Relaxed surfaces of RuZrTe4 (P21/m)

Miller indices refer to the conventional cell with roughly a = 12.8 Å, b = 3.8 Å, c = 7.1 Å, beta = 95.0°. A slab's termination, or an adsorbate's site, needn't be the most stable one. Unless it was free, the lattice is the bulk crystal's, which may come from another functional.

A (001) slab (4 Ru, 16 Te and 4 Zr atoms), relaxed in r2SCAN:
24
Lattice="3.9038 0 0 0 12.7295 0 0 0 25.5936" pbc="T T F"
Te 2.928 3.651 7.491
Te 0.976 7.035 7.564
Te 2.928 10.485 7.613
Te 0.976 0.685 8.134
Zr 0.976 4.667 9.35
Zr 2.928 8.244 9.392
Ru 0.976 10.978 9.37
Ru 2.928 1.991 9.554
Te 2.928 12.27 10.715
Te 0.976 2.525 11.247
Te 2.928 5.9 11.15
Te 0.976 9.179 11.287
Te 2.928 3.729 14.307
Te 2.928 10.383 14.347
Te 0.976 7.008 14.444
Te 0.976 0.638 14.878
Ru 0.976 10.917 16.039
Ru 2.928 1.93 16.224
Zr 0.976 4.664 16.201
Zr 2.928 8.241 16.244
Te 2.928 12.223 17.46
Te 0.976 2.423 17.98
Te 2.928 5.873 18.029
Te 0.976 9.257 18.103

A (001) slab with H added as an adsorbate (1 H, 8 Ru, 32 Te and 8 Zr atoms), relaxed in r2SCAN with the first 24 atoms held:
49
Lattice="7.8075 0 0 0 12.7295 0 0 0 25.5936" pbc="T T F"
Te 2.928 3.651 6.241
Te 6.832 3.651 6.241
Te 0.976 7.035 6.314
Te 4.88 7.035 6.314
Te 2.928 10.485 6.363
Te 6.832 10.485 6.363
Te 0.976 0.685 6.884
Te 4.88 0.685 6.884
Zr 0.976 4.667 8.1
Zr 4.88 4.667 8.1
Zr 2.928 8.244 8.142
Zr 6.832 8.244 8.142
Ru 0.976 10.978 8.12
Ru 4.88 10.978 8.12
Ru 2.928 1.991 8.304
Ru 6.832 1.991 8.304
Te 2.928 12.27 9.465
Te 6.832 12.27 9.465
Te 2.928 5.9 9.9
Te 6.832 5.9 9.9
Te 0.976 2.525 9.997
Te 4.88 2.525 9.997
Te 0.976 9.179 10.037
Te 4.88 9.179 10.037
Te 2.929 3.702 13.115
Te 6.832 3.732 13.093
Te 6.832 10.295 13.069
Te 0.999 6.97 13.244
Te 4.86 6.97 13.244
Te 2.928 10.365 13.265
Te 0.892 0.665 13.629
Te 4.964 0.664 13.628
Ru 0.762 10.991 14.899
Ru 5.095 10.991 14.898
Ru 2.929 1.851 15.014
Zr 0.977 4.614 15.011
Zr 4.879 4.615 15.011
Zr 6.833 8.176 15.02
Ru 6.831 1.992 15.067
Zr 2.929 8.194 15.065
Te 2.928 12.172 16.039
Te 6.831 12.365 16.41
Te 1.009 2.439 16.812
Te 4.847 2.44 16.813
Te 2.929 5.79 16.847
Te 6.833 5.866 16.83
Te 0.948 9.184 16.896
Te 4.911 9.185 16.896
H 2.929 12.165 17.741

A (001) slab with H added as an adsorbate (1 H, 8 Ru, 32 Te and 8 Zr atoms), relaxed in r2SCAN with the first 24 atoms held:
49
Lattice="7.8075 0 0 0 12.7295 0 0 0 25.5936" pbc="T T F"
Te 2.928 3.651 6.241
Te 6.832 3.651 6.241
Te 0.976 7.035 6.314
Te 4.88 7.035 6.314
Te 2.928 10.485 6.363
Te 6.832 10.485 6.363
Te 0.976 0.685 6.884
Te 4.88 0.685 6.884
Zr 0.976 4.667 8.1
Zr 4.88 4.667 8.1
Zr 2.928 8.244 8.142
Zr 6.832 8.244 8.142
Ru 0.976 10.978 8.12
Ru 4.88 10.978 8.12
Ru 2.928 1.991 8.304
Ru 6.832 1.991 8.304
Te 2.928 12.27 9.465
Te 6.832 12.27 9.465
Te 2.928 5.9 9.9
Te 6.832 5.9 9.9
Te 0.976 2.525 9.997
Te 4.88 2.525 9.997
Te 0.976 9.179 10.037
Te 4.88 9.179 10.037
Te 2.946 3.682 13.116
Te 6.813 3.682 13.116
Te 0.976 7.033 13.249
Te 2.829 10.359 13.204
Te 6.93 10.359 13.204
Te 4.88 6.958 13.274
Te 4.88 0.432 13.465
Te 0.976 0.649 13.83
Ru 4.88 10.757 14.807
Ru 3.211 1.796 15.028
Ru 6.549 1.796 15.028
Zr 0.976 4.589 14.982
Zr 4.88 4.627 15.007
Zr 2.915 8.225 15.064
Zr 6.845 8.225 15.064
Ru 0.976 11.049 15.117
Te 3.148 12.165 16.316
Te 6.611 12.165 16.316
Te 0.976 2.334 16.649
H 0.976 11.711 16.563
Te 2.904 5.814 16.814
Te 6.856 5.814 16.814
Te 4.88 2.487 16.936
Te 4.88 9.147 16.933
Te 0.976 9.054 16.981

A (001) slab with H added as an adsorbate (1 H, 8 Ru, 32 Te and 8 Zr atoms), relaxed in r2SCAN with the first 24 atoms held:
49
Lattice="7.8075 0 0 0 12.7295 0 0 0 25.5936" pbc="T T F"
Te 2.928 3.651 6.241
Te 6.832 3.651 6.241
Te 0.976 7.035 6.314
Te 4.88 7.035 6.314
Te 2.928 10.485 6.363
Te 6.832 10.485 6.363
Te 0.976 0.685 6.884
Te 4.88 0.685 6.884
Zr 0.976 4.667 8.1
Zr 4.88 4.667 8.1
Zr 2.928 8.244 8.142
Zr 6.832 8.244 8.142
Ru 0.976 10.978 8.12
Ru 4.88 10.978 8.12
Ru 2.928 1.991 8.304
Ru 6.832 1.991 8.304
Te 2.928 12.27 9.465
Te 6.832 12.27 9.465
Te 2.928 5.9 9.9
Te 6.832 5.9 9.9
Te 0.976 2.525 9.997
Te 4.88 2.525 9.997
Te 0.976 9.179 10.037
Te 4.88 9.179 10.037
Te 2.924 10.364 12.986
Te 2.889 3.784 13.137
Te 6.827 3.776 13.138
Te 4.888 7.026 13.206
Te 6.801 10.533 13.219
Te 0.931 7.006 13.252
Te 1.022 0.711 13.643
Te 4.767 0.807 13.752
Ru 1.199 11.047 14.839
Ru 4.612 11.097 14.851
Ru 6.869 1.912 15.042
Zr 4.862 4.698 15.019
Zr 2.904 8.243 14.955
Zr 6.816 8.342 14.976
Ru 2.82 2.045 15.144
Zr 0.961 4.61 15.062
Te 6.827 12.2 16.122
Te 2.888 12.374 16.43
Te 4.896 2.513 16.808
Te 2.928 5.984 16.821
Te 6.763 5.989 16.817
Te 0.992 9.24 16.834
Te 4.829 9.286 16.834
Te 0.901 2.41 16.928
H 0.51 4.201 17.033

A (001) slab with H added as an adsorbate (1 H, 8 Ru, 32 Te and 8 Zr atoms), relaxed in r2SCAN with the first 24 atoms held:
49
Lattice="7.8075 0 0 0 12.7295 0 0 0 25.5936" pbc="T T F"
Te 2.928 3.651 6.241
Te 6.832 3.651 6.241
Te 0.976 7.035 6.314
Te 4.88 7.035 6.314
Te 2.928 10.485 6.363
Te 6.832 10.485 6.363
Te 0.976 0.685 6.884
Te 4.88 0.685 6.884
Zr 0.976 4.667 8.1
Zr 4.88 4.667 8.1
Zr 2.928 8.244 8.142
Zr 6.832 8.244 8.142
Ru 0.976 10.978 8.12
Ru 4.88 10.978 8.12
Ru 2.928 1.991 8.304
Ru 6.832 1.991 8.304
Te 2.928 12.27 9.465
Te 6.832 12.27 9.465
Te 2.928 5.9 9.9
Te 6.832 5.9 9.9
Te 0.976 2.525 9.997
Te 4.88 2.525 9.997
Te 0.976 9.179 10.037
Te 4.88 9.179 10.037
Te 2.928 10.352 12.986
Te 2.928 3.788 13.052
Te 6.832 3.779 13.123
Te 6.832 10.529 13.239
Te 0.941 7.014 13.262
Te 4.914 7.014 13.262
Te 1.069 0.759 13.681
Te 4.787 0.759 13.681
Ru 1.235 11.073 14.85
Ru 4.621 11.073 14.85
Ru 6.832 1.886 14.975
Zr 1.006 4.611 15.036
Zr 4.849 4.611 15.036
Zr 2.928 8.266 14.973
Zr 6.832 8.341 15.023
Ru 2.928 2.088 15.15
H 2.929 3.586 15.785
Te 6.832 12.196 16.09
Te 2.928 12.415 16.428
Te 6.832 5.913 16.763
Te 2.928 5.971 16.837
Te 0.852 2.44 16.868
Te 5.004 2.44 16.868
Te 1.019 9.27 16.861
Te 4.836 9.27 16.861

A (001) slab (8 Ru, 32 Te and 8 Zr atoms), relaxed in r2SCAN with the first 24 atoms held:
48
Lattice="7.8075 0 0 0 12.7295 0 0 0 25.5936" pbc="T T F"
Te 2.928 3.651 6.241
Te 6.832 3.651 6.241
Te 0.976 7.035 6.314
Te 4.88 7.035 6.314
Te 2.928 10.485 6.363
Te 6.832 10.485 6.363
Te 0.976 0.685 6.884
Te 4.88 0.685 6.884
Zr 0.976 4.667 8.1
Zr 4.88 4.667 8.1
Zr 2.928 8.244 8.142
Zr 6.832 8.244 8.142
Ru 0.976 10.978 8.12
Ru 4.88 10.978 8.12
Ru 2.928 1.991 8.304
Ru 6.832 1.991 8.304
Te 2.928 12.27 9.465
Te 6.832 12.27 9.465
Te 2.928 5.9 9.9
Te 6.832 5.9 9.9
Te 0.976 2.525 9.997
Te 4.88 2.525 9.997
Te 0.976 9.179 10.037
Te 4.88 9.179 10.037
Te 2.946 3.704 13.126
Te 6.814 3.704 13.126
Te 0.976 7.042 13.235
Te 2.876 10.365 13.151
Te 6.883 10.365 13.151
Te 4.88 6.964 13.261
Te 4.88 0.446 13.489
Te 0.976 0.667 13.815
Ru 4.88 10.778 14.811
Ru 0.976 11.009 14.939
Ru 3.193 1.819 15.023
Ru 6.566 1.819 15.023
Zr 0.976 4.616 14.985
Zr 4.88 4.661 15.027
Zr 2.91 8.239 15.046
Zr 6.849 8.239 15.046
Te 3.024 12.158 16.28
Te 6.735 12.158 16.28
Te 0.976 2.353 16.653
Te 2.908 5.861 16.819
Te 6.852 5.861 16.819
Te 4.88 2.449 16.921
Te 0.976 9.201 16.93
Te 4.88 9.196 16.922

A (001) slab with O2H added as an adsorbate (1 H, 2 O, 8 Ru, 32 Te and 8 Zr atoms), relaxed in r2SCAN with the first 24 atoms held:
51
Lattice="7.8075 0 0 0 12.7295 0 0 0 25.5936" pbc="T T F"
Te 2.928 3.651 6.241
Te 6.832 3.651 6.241
Te 0.976 7.035 6.314
Te 4.88 7.035 6.314
Te 2.928 10.485 6.363
Te 6.832 10.485 6.363
Te 0.976 0.685 6.884
Te 4.88 0.685 6.884
Zr 0.976 4.667 8.1
Zr 4.88 4.667 8.1
Zr 2.928 8.244 8.142
Zr 6.832 8.244 8.142
Ru 0.976 10.978 8.12
Ru 4.88 10.978 8.12
Ru 2.928 1.991 8.304
Ru 6.832 1.991 8.304
Te 2.928 12.27 9.465
Te 6.832 12.27 9.465
Te 2.928 5.9 9.9
Te 6.832 5.9 9.9
Te 0.976 2.525 9.997
Te 4.88 2.525 9.997
Te 0.976 9.179 10.037
Te 4.88 9.179 10.037
Te 6.794 10.294 13.072
Te 2.947 3.687 13.199
Te 6.888 3.726 13.172
Te 1.002 6.957 13.268
Te 4.873 6.982 13.292
Te 2.946 10.365 13.275
Te 0.914 0.539 13.562
Te 5 0.711 13.766
Ru 0.749 10.929 14.92
Zr 6.839 8.231 15.035
Ru 5.085 11.032 14.964
Ru 2.778 1.803 15.098
Ru 7.081 1.911 15.129
Zr 4.924 4.597 15.061
Zr 0.995 4.679 15.083
Zr 2.937 8.213 15.086
Te 2.886 12.116 16.002
Te 6.883 12.317 16.482
Te 4.895 2.392 16.775
Te 2.97 5.832 16.876
Te 6.841 5.883 16.868
Te 0.947 9.152 16.945
Te 4.908 9.167 16.929
Te 1.045 2.532 16.983
O 3.057 11.935 18.043
O 1.838 12.365 18.67
H 1.395 11.513 18.823

A (001) slab with O2H added as an adsorbate (1 H, 2 O, 8 Ru, 32 Te and 8 Zr atoms), relaxed in r2SCAN with the first 24 atoms held:
51
Lattice="7.8075 0 0 0 12.7295 0 0 0 25.5936" pbc="T T F"
Te 2.928 3.651 6.241
Te 6.832 3.651 6.241
Te 0.976 7.035 6.314
Te 4.88 7.035 6.314
Te 2.928 10.485 6.363
Te 6.832 10.485 6.363
Te 0.976 0.685 6.884
Te 4.88 0.685 6.884
Zr 0.976 4.667 8.1
Zr 4.88 4.667 8.1
Zr 2.928 8.244 8.142
Zr 6.832 8.244 8.142
Ru 0.976 10.978 8.12
Ru 4.88 10.978 8.12
Ru 2.928 1.991 8.304
Ru 6.832 1.991 8.304
Te 2.928 12.27 9.465
Te 6.832 12.27 9.465
Te 2.928 5.9 9.9
Te 6.832 5.9 9.9
Te 0.976 2.525 9.997
Te 4.88 2.525 9.997
Te 0.976 9.179 10.037
Te 4.88 9.179 10.037
Te 0.999 7.116 13.136
Te 6.841 10.183 13.051
Te 2.862 3.607 13.329
Te 6.831 3.609 13.338
Te 4.834 6.852 13.284
Te 2.855 10.301 13.25
Te 4.86 0.301 13.469
Te 0.837 0.456 13.727
Ru 5 10.694 14.875
Zr 0.956 5.123 14.993
Zr 6.775 8.18 15.038
Ru 0.772 10.846 14.988
Ru 3.148 1.537 15.062
Ru 6.449 1.599 15.112
Zr 4.851 4.605 15.127
Zr 2.954 8.241 15.115
Te 0.926 2.431 16.176
Te 2.959 11.917 16.267
Te 6.703 12.06 16.47
Te 2.904 5.795 16.934
Te 6.797 5.8 16.926
Te 4.759 2.347 16.963
Te 4.914 9.041 17.003
Te 0.923 9.056 16.968
O 1.082 2.001 18.179
O 7.693 2.408 18.862
H 7.285 1.547 19.043

A (001) slab (8 Ru, 32 Te and 8 Zr atoms), relaxed in r2SCAN with the first 24 atoms held:
48
Lattice="7.8075 0 0 0 12.7295 0 0 0 25.5936" pbc="T T F"
Te 2.928 3.651 6.241
Te 6.832 3.651 6.241
Te 0.976 7.035 6.314
Te 4.88 7.035 6.314
Te 2.928 10.485 6.363
Te 6.832 10.485 6.363
Te 0.976 0.685 6.884
Te 4.88 0.685 6.884
Zr 0.976 4.667 8.1
Zr 4.88 4.667 8.1
Zr 2.928 8.244 8.142
Zr 6.832 8.244 8.142
Ru 0.976 10.978 8.12
Ru 4.88 10.978 8.12
Ru 2.928 1.991 8.304
Ru 6.832 1.991 8.304
Te 2.928 12.27 9.465
Te 6.832 12.27 9.465
Te 2.928 5.9 9.9
Te 6.832 5.9 9.9
Te 0.976 2.525 9.997
Te 4.88 2.525 9.997
Te 0.976 9.179 10.037
Te 4.88 9.179 10.037
Te 6.789 10.3 13.044
Te 2.961 3.713 13.127
Te 6.897 3.722 13.126
Te 4.863 7.02 13.245
Te 1.01 6.964 13.252
Te 2.97 10.43 13.257
Te 0.958 0.509 13.513
Te 4.995 0.699 13.785
Ru 0.78 10.889 14.846
Ru 5.098 11.052 14.938
Ru 2.756 1.803 15.006
Zr 1.022 4.647 15.034
Zr 4.928 4.61 14.998
Zr 6.819 8.189 15.013
Ru 7.129 1.901 15.079
Zr 2.919 8.273 15.055
Te 2.875 12.138 16.186
Te 6.947 12.293 16.438
Te 4.906 2.38 16.694
Te 2.978 5.846 16.814
Te 6.849 5.877 16.828
Te 1.081 2.479 16.938
Te 0.936 9.184 16.908
Te 4.905 9.198 16.904

A (001) slab with H added as an adsorbate (1 H, 8 Ru, 32 Te and 8 Zr atoms), relaxed in r2SCAN with the first 24 atoms held:
49
Lattice="7.8075 0 0 0 12.7295 0 0 0 25.5936" pbc="T T F"
Te 2.928 3.651 6.241
Te 6.832 3.651 6.241
Te 0.976 7.035 6.314
Te 4.88 7.035 6.314
Te 2.928 10.485 6.363
Te 6.832 10.485 6.363
Te 0.976 0.685 6.884
Te 4.88 0.685 6.884
Zr 0.976 4.667 8.1
Zr 4.88 4.667 8.1
Zr 2.928 8.244 8.142
Zr 6.832 8.244 8.142
Ru 0.976 10.978 8.12
Ru 4.88 10.978 8.12
Ru 2.928 1.991 8.304
Ru 6.832 1.991 8.304
Te 2.928 12.27 9.465
Te 6.832 12.27 9.465
Te 2.928 5.9 9.9
Te 6.832 5.9 9.9
Te 0.976 2.525 9.997
Te 4.88 2.525 9.997
Te 0.976 9.179 10.037
Te 4.88 9.179 10.037
Te 2.872 3.733 13.142
Te 2.948 10.324 13.11
Te 6.814 3.705 13.161
Te 6.782 10.37 13.229
Te 0.945 6.966 13.264
Te 4.883 7.019 13.256
Te 0.992 0.504 13.507
Te 4.772 0.708 13.741
Ru 1.075 10.875 14.88
Ru 4.752 11.026 14.933
Zr 4.839 4.633 15.019
Zr 2.91 8.238 15.022
Ru 7.014 1.83 15.062
Ru 2.633 1.881 15.069
Zr 0.95 4.638 15.059
Zr 6.818 8.227 15.068
Te 6.882 12.146 16.088
Te 2.835 12.259 16.388
Te 4.84 2.382 16.693
Te 2.914 5.887 16.838
Te 6.785 5.854 16.845
Te 0.999 9.176 16.932
Te 4.843 9.205 16.91
Te 0.911 2.499 16.97
H 6.933 12.113 17.785
